Relaxed surfaces of GePa2O6 (P-1)

Miller indices refer to the conventional cell with roughly a = 9.3 Å, b = 5.4 Å, c = 5.6 Å, alpha = 90.0°, beta = 80.3°, gamma = 106.9°. A slab's termination, or an adsorbate's site, needn't be the most stable one. Unless it was free, the lattice is the bulk crystal's, which may come from another functional.

A (100) slab (4 Ge, 24 O and 8 Pa atoms), relaxed in r2SCAN:
36
Lattice="5.3661 0 0 0.066 5.7104 0 0 0 32.471" pbc="T T F"
Ge 1.261 1.461 8.083
O 5.342 0.315 8.887
O 0.388 2.923 8.972
O 2.416 0.682 9.53
O 2.992 3.469 9.747
Pa 1.251 4.586 10.248
Pa 4.188 1.795 10.253
O 5.028 0.11 11.434
O 0.275 3.009 11.516
O 2.959 1.655 12.223
O 2.344 4.512 12.284
Pa 3.856 0 13.405
Pa 1.412 2.821 13.479
O 5.325 1.429 13.983
O 5.285 4.257 14.026
O 2.559 1.148 14.817
O 2.529 4.159 15.039
Ge 1.594 5.704 15.935
Ge 3.792 3.564 16.536
O 2.857 5.109 17.432
O 2.761 2.409 17.654
O 0.1 5.01 18.445
O 5.36 2.128 18.488
Pa 3.908 0.736 18.992
Pa 1.463 3.558 19.066
O 2.361 1.902 20.248
O 3.042 4.755 20.187
O 5.045 0.548 20.955
O 0.292 3.447 21.037
Pa 1.132 1.762 22.218
Pa 4.134 4.682 22.223
O 2.328 0.088 22.724
O 2.903 2.875 22.941
O 4.932 0.634 23.499
O 5.344 3.243 23.584
Ge 4.058 2.096 24.389

A (-111) slab (6 Ge, 36 O and 12 Pa atoms), relaxed in r2SCAN with the first 22 atoms held:
54
Lattice="7.791 0 0 -0.5057 9.3309 0 0 0 26.5635" pbc="T T F"
O 5.967 0.724 11.412
Ge 4.685 2.295 11.39
Ge -0.054 1.7 11.473
O 6.455 3.271 11.451
O 0.79 6.347 11.786
O 1.505 9.097 11.979
Pa 6.692 5.348 12.52
O 5.824 7.533 12.461
Pa 2.627 5.427 12.637
O 4.64 4.918 12.865
O 0.073 1.182 13.3
O 0.907 4.145 13.263
O 4.131 0.408 13.699
Pa 5.638 9.231 13.926
Pa 1.574 9.31 14.044
O 2.441 7.125 14.103
O 6.76 5.561 14.584
O -0.316 8.311 14.778
O 2.316 2.056 15.113
Ge 1.034 3.627 15.091
Ge 4.086 3.031 15.173
O 2.804 4.602 15.152
O 3.488 4.442 7.856
Ge 3.769 1.379 8.281
O 7.263 4.165 8.265
O 4.988 6.779 8.527
O 2.081 2.168 8.707
Pa 5.313 4.692 8.782
Pa 1.598 4.147 8.896
O 1.431 6.264 8.939
O 4.756 2.558 9.498
O 3.246 9.185 9.498
O 7.205 8.421 9.826
Pa 1.477 7.931 10.232
Pa 5.196 7.976 10.289
O 6.002 5.785 10.522
O 2.642 4.361 10.741
O 3.333 7.065 11.107
O 4.932 7.592 15.457
O 6.129 0.966 15.823
O 2.263 8.873 16.042
Pa 3.07 6.682 16.275
Pa 6.789 6.727 16.331
O 1.06 6.236 16.738
O 4.015 2.769 17.065
O 5.019 5.473 17.066
O 6.834 8.394 17.624
Pa 7.173 1.179 17.667
Pa 3.458 0.635 17.781
O 6.691 3.159 17.856
O 3.278 7.879 18.036
O 1.508 1.162 18.299
Ge 5.002 3.948 18.282
O 5.283 0.885 18.707

A (1-11) slab (6 Ge, 36 O and 12 Pa atoms), relaxed in r2SCAN:
54
Lattice="7.8814 0 0 3.1217 8.8077 0 0 0 26.3064" pbc="T T F"
Ge 4.699 7.711 7.701
O 3.47 6.286 7.785
O 6.286 6.79 7.852
O 7.762 3.992 8.054
O 6.251 1.754 8.745
Pa 4.353 2.493 8.948
Pa 8.407 2.404 9.082
O 2.537 3.68 9.073
O 2.675 1.103 9.164
O 5.027 4.531 9.413
Pa 6.993 5.62 9.404
O 8.938 6.361 9.396
Pa 3.07 5.846 9.729
O 4.555 7.556 9.719
O 7.847 3.786 10.638
Ge 2.159 0.114 10.802
O 0.551 1.258 10.821
O 4.477 2.189 10.958
O 6.768 6.42 11.445
O 10.34 7.332 11.614
Ge 8.889 8.549 11.626
O 3.297 4.803 11.803
O 2.134 2.354 12.833
Pa 8 2.872 12.783
O 6.337 1.286 12.906
Pa 4.172 2.977 12.886
O 6.106 4.076 13.016
O 8.595 5.042 13.291
Pa 2.648 6.141 13.42
O 8.365 7.831 13.401
Pa 6.701 6.245 13.524
O 4.686 6.764 13.473
O 3.523 4.314 14.504
Ge 5.812 0.568 14.681
O 4.361 1.785 14.692
O 7.933 2.698 14.861
O 10.224 6.928 15.349
Ge 1.539 0.195 15.504
O 6.269 7.859 15.485
O 6.855 5.331 15.668
O 2.265 1.562 16.588
Pa 3.751 3.271 16.578
O 5.763 2.757 16.911
Pa 7.708 3.497 16.902
O 1.794 4.587 16.894
O 4.145 8.015 17.142
O 4.284 5.437 17.233
Pa 6.295 6.714 17.224
Pa 2.468 6.624 17.359
O 8.451 7.363 17.562
O 6.94 5.125 18.252
O 8.415 2.328 18.455
O 3.351 2.831 18.521
Ge 2.122 1.407 18.605

A (1-12) slab (10 Ge, 60 O and 20 Pa atoms), relaxed in r2SCAN:
90
Lattice="9.3446 0 0 -4.1602 11.4849 0 0 0 27.8355" pbc="T T F"
O 0.773 6.82 7.49
O 0.828 9.727 7.713
Pa -0.659 8.371 7.96
O 4.629 5.761 8.144
Pa 2.627 6.134 8.26
O -1.841 10.224 8.379
O -2.183 7.215 8.503
Ge 7.527 1.877 8.622
O 1.709 4.176 8.611
O 7.353 0.008 8.731
O 3.044 8.119 8.8
O 5.71 2.315 8.994
Ge 6.211 5.65 9.191
Pa 2.687 0.426 9.467
Pa 2.128 9.927 9.493
O 0.836 1.488 9.959
O 0.335 8.397 9.958
O 4.741 0.021 10.122
O 3.246 2.27 10.404
O 2.701 5.648 10.397
O 7.648 1.956 10.621
Pa 1.377 3.686 10.623
O 5.455 6.706 10.689
O 0.017 5.389 10.949
Pa 5.466 2.12 11.014
Ge 5.775 8.528 11.103
O -1.925 10.926 11.225
Ge -0.31 1.051 11.545
O 5.154 4.133 11.492
O 2.925 9.81 11.469
Pa 0.131 7.253 11.865
Pa 3.984 5.764 12.13
O -1.936 8.182 12.233
O 0.361 2.687 12.323
O 2.51 4.087 12.53
O 2.297 7.187 12.595
O 4.547 0.919 12.775
O 4.875 8.203 12.859
O 0.573 9.18 12.877
Pa -1.071 10.702 13.146
O 6.702 2.44 13.255
Pa 2.835 9.153 13.517
O -0.238 6.438 13.746
O 1.859 0.862 13.766
Ge 7.328 4.141 13.79
Ge -2.828 7.853 14.045
O 4.738 5.556 14.09
O 2.641 11.132 14.07
Pa 1.665 2.842 14.318
O -2.202 9.555 14.58
Pa 5.571 1.292 14.69
O 3.927 2.815 14.958
O -0.375 3.792 14.977
O -0.046 11.075 15.061
O 2.203 4.807 15.241
O 1.991 7.907 15.305
O 4.14 9.307 15.512
O 6.436 3.813 15.603
Pa 0.517 6.231 15.705
Pa 4.369 4.741 15.97
O -0.654 7.862 16.343
Ge 4.81 10.943 16.291
O 1.575 2.185 16.367
O 6.425 1.069 16.611
Ge 8.07 3.466 16.732
Pa -0.965 9.875 16.822
O 4.483 6.606 16.886
O -0.955 5.289 17.146
Pa 3.123 8.309 17.212
O -3.147 10.039 17.215
O 1.799 6.346 17.439
O 1.254 9.724 17.431
O 3.92 0.488 17.713
O 4.165 3.597 17.877
O 3.664 10.507 17.876
Pa 2.372 2.067 18.343
Pa 5.973 0.084 18.369
Ge -1.71 6.344 18.644
O -1.21 9.679 18.841
O 1.456 3.876 19.035
O 1.308 0.502 19.105
O 2.792 7.818 19.225
Ge -3.027 10.118 19.213
O 6.683 4.779 19.333
O 6.341 1.77 19.457
Pa 1.874 5.86 19.575
O -0.129 6.234 19.692
Pa 5.159 3.624 19.875
O 3.672 2.268 20.123
O 3.727 5.175 20.345

A (012) slab (10 Ge, 60 O and 20 Pa atoms), relaxed in r2SCAN:
90
Lattice="9.358 0 0 -4.1701 11.3573 0 0 0 27.8945" pbc="T T F"
O 4.888 3.47 7.598
O 4.574 0.601 7.731
O 1.061 4.953 7.741
Pa 6.097 1.93 8.195
O 7.301 0.152 8.282
Pa 2.936 4.189 8.374
Ge -0.562 5.436 8.368
O -2.435 10.472 8.547
O 3.895 6.019 8.584
O 2.335 2.278 8.774
Ge -2.78 8.67 8.771
Pa 3.197 0.312 9.395
O -0.103 6.867 9.354
Pa 2.868 9.733 9.351
O 4.758 8.727 9.534
O 7.225 2.694 9.833
O 0.69 9.882 9.756
O 4.845 1.765 9.999
O 2.597 4.851 10.414
O 2.407 7.951 10.447
O -1.958 8.751 10.539
Pa 4.151 6.535 10.676
Ge -0.542 1.955 10.827
O 5.396 4.856 10.802
Pa 0.16 8.081 11.059
O 3.15 10.698 11.107
O 0.033 3.69 11.182
O 2.724 0.327 11.424
Pa 5.748 2.929 11.731
O 0.496 6.38 12.103
Ge -2.929 9.194 12.145
O 5.565 7.446 12.185
O 7.571 1.776 12.324
Pa 1.558 4.478 12.328
O 3.444 3.053 12.391
O 3.221 6.125 12.655
O 1 9.347 12.774
O 5.141 1.031 12.861
O -1.493 8.206 13.092
Ge 6.995 6.351 13.167
Pa 2.664 10.994 13.178
O 1.024 2.167 13.257
Pa 2.981 1.216 13.416
O 5.94 3.89 13.543
O 3.797 9.253 13.542
O 0.894 4.684 14.351
O -1.132 10.678 14.352
Pa 3.854 7.358 14.479
O 5.811 6.407 14.637
Ge -0.16 2.223 14.727
Pa 0.001 8.937 14.716
O 8.328 0.367 14.802
O 1.694 7.543 15.034
O 1.664 10.584 15.121
O 3.614 2.449 15.239
O 3.39 5.521 15.504
Pa 5.276 4.096 15.567
O -0.737 6.797 15.571
O 1.27 1.128 15.71
Ge -3.764 10.737 15.75
O 6.339 2.194 15.791
Pa 1.087 5.645 16.164
O 4.111 8.247 16.471
O 6.802 4.884 16.713
Pa 6.675 0.493 16.836
O -0.486 9.233 16.787
O 1.438 3.718 17.093
Ge -1.981 6.619 17.067
Pa 2.683 2.038 17.218
O 4.428 0.623 17.447
O 4.622 11.18 17.356
O 4.237 3.723 17.481
O 1.99 6.809 17.895
O -0.39 5.88 18.061
O 1.974 10.049 18.138
O -2.093 11.204 18.36
O 6.938 1.707 18.541
Pa 3.637 8.262 18.5
Pa -0.204 10.198 18.544
O 4.499 6.295 19.121
Ge -3.913 11.261 19.124
O 2.94 2.555 19.311
O 5.1 9.459 19.347
Ge 7.397 3.138 19.526
Pa 3.899 4.385 19.52
O -0.467 8.422 19.612
Pa 0.737 6.644 19.699
O 5.774 3.621 20.153
O 2.261 7.973 20.163
O 1.947 5.104 20.297
